Relaxed surfaces of V3Mn4Al (Pmmm)

Miller indices refer to the conventional cell with roughly a = 2.9 Å, b = 4.1 Å, c = 8.1 Å. A slab's termination, or an adsorbate's site, needn't be the most stable one. Unless it was free, the lattice is the bulk crystal's, which may come from another functional.

A (221) slab (9 Al, 36 Mn and 27 V atoms, net moment 45.2 μB), relaxed in r2SCAN with the first 28 atoms held:
72
Lattice="5.205 0 0 1.7527 17.1248 0 0 0 25.2179" pbc="T T F"
Al 1.7 3.486 10.635
Mn 4.302 3.486 10.635
V 5.178 14.092 10.932
Mn 2.576 14.182 10.945
V 1.7 7.679 11.243
Mn 4.302 7.679 11.243
Mn 0.823 1.176 11.542
V 3.426 1.266 11.555
Al 1.7 11.872 11.852
Mn 4.302 11.872 11.852
V 3.426 5.353 12.149
Mn 0.823 5.443 12.162
V 1.7 16.065 12.461
Mn 4.302 16.065 12.461
Mn 6.028 9.562 12.76
V 3.426 9.652 12.773
Mn 2.549 3.133 13.069
Al 5.152 3.133 13.069
V 3.426 13.739 13.366
Mn 6.028 13.829 13.379
Mn 2.549 7.326 13.678
V 5.152 7.326 13.678
Mn 4.276 0.823 13.977
V 1.673 0.913 13.99
Mn 2.549 11.519 14.286
Al 5.152 11.519 14.286
V 1.673 5 14.583
Mn 4.276 5.09 14.596
V 1.87 6.027 7.347
Mn 4.565 6.199 7.368
V 5.228 16.792 7.59
Mn 2.659 16.721 7.74
Mn 4.51 10.228 7.962
V 1.822 10.442 7.959
Al 3.539 3.835 8.128
Mn 0.92 3.867 8.186
V 1.797 14.387 8.45
Mn 4.417 14.554 8.545
Mn 0.895 8.05 8.804
V 3.497 8.061 8.793
V 5.2 1.641 9.073
Mn 2.592 1.525 9.154
Al 3.46 12.243 9.378
Mn 6.075 12.226 9.458
V 5.208 5.702 9.718
Mn 2.594 5.809 9.714
V 3.467 16.413 10.043
Mn 6.069 16.415 9.986
Mn 2.566 9.925 10.302
V 5.191 10.017 10.352
Mn 2.559 15.708 14.923
V 5.15 15.712 14.88
Mn 4.267 9.197 15.204
V 1.652 9.306 15.203
Mn 0.745 2.796 15.486
Al 3.354 2.784 15.501
Mn 4.274 13.483 15.782
V 1.672 13.373 15.855
Mn 0.796 6.963 16.083
V 3.383 6.954 16.128
Mn 2.498 0.482 16.375
V 5.1 0.573 16.462
Mn 5.949 11.143 16.736
Al 3.331 11.167 16.79
V 5.064 4.615 17.034
Mn 2.468 4.742 17.028
Mn 5.941 15.394 17.196
V 3.365 15.374 17.328
Mn 2.306 8.816 17.551
V 5 8.957 17.577
Al 1.522 2.414 17.931
Mn 4.121 2.387 18.008

A (122) slab (7 Al, 28 Mn and 21 V atoms, net moment 35.1 μB), relaxed in r2SCAN with the first 24 atoms held:
56
Lattice="7.3797 0 0 -2.435 9.1565 0 0 0 25.0306" pbc="T T F"
Mn 2.416 1.62 10.511
V 3.652 3.859 10.491
Mn 4.889 6.198 10.511
V -1.255 8.537 10.532
Al 4.87 1.291 11.314
Mn 6.106 3.615 11.328
V -0.037 5.869 11.314
Mn 1.199 8.124 11.3
Mn -0.056 0.962 12.117
V 1.18 3.202 12.097
Mn 2.416 5.54 12.117
V 3.652 7.879 12.137
Al 2.398 0.633 12.92
Mn 3.634 2.957 12.934
V 4.87 5.212 12.92
Mn -1.274 7.466 12.906
Mn 4.851 0.305 13.723
V 6.087 2.544 13.702
Mn -0.056 4.883 13.723
V 1.18 7.222 13.743
Mn 1.161 2.3 14.539
V 2.398 4.554 14.525
Mn 3.634 6.809 14.511
Al 4.87 9.133 14.525
Mn -0.095 2.857 7.318
V 1.273 5.124 7.338
V 6.137 0.66 7.353
Mn 2.44 7.428 7.434
Al 2.429 2.56 8.039
V 4.944 7.122 8.047
Mn 1.157 0.254 8.138
Mn 3.687 4.891 8.177
V 3.636 0.052 8.888
Mn 4.91 2.296 8.915
V 6.144 4.497 8.886
Mn 0.005 6.841 8.96
Mn 1.199 4.276 9.714
V 2.452 6.526 9.734
Mn 3.681 8.787 9.653
Al -0.037 1.958 9.751
V 3.622 1.893 15.296
Mn -0.062 8.842 15.31
Mn 4.859 4.243 15.376
V -1.306 6.586 15.352
Mn 6.054 1.653 16.096
Mn 1.133 6.138 16.055
V -0.064 3.893 16.156
Al 2.372 8.429 16.162
Mn 2.421 3.558 16.869
V 1.148 1.254 16.953
V 3.569 5.919 16.995
Mn 4.849 8.142 16.957
Mn 3.623 1.067 17.681
V 4.884 3.235 17.73
Mn -1.285 5.612 17.656
Al -0.012 7.891 17.712
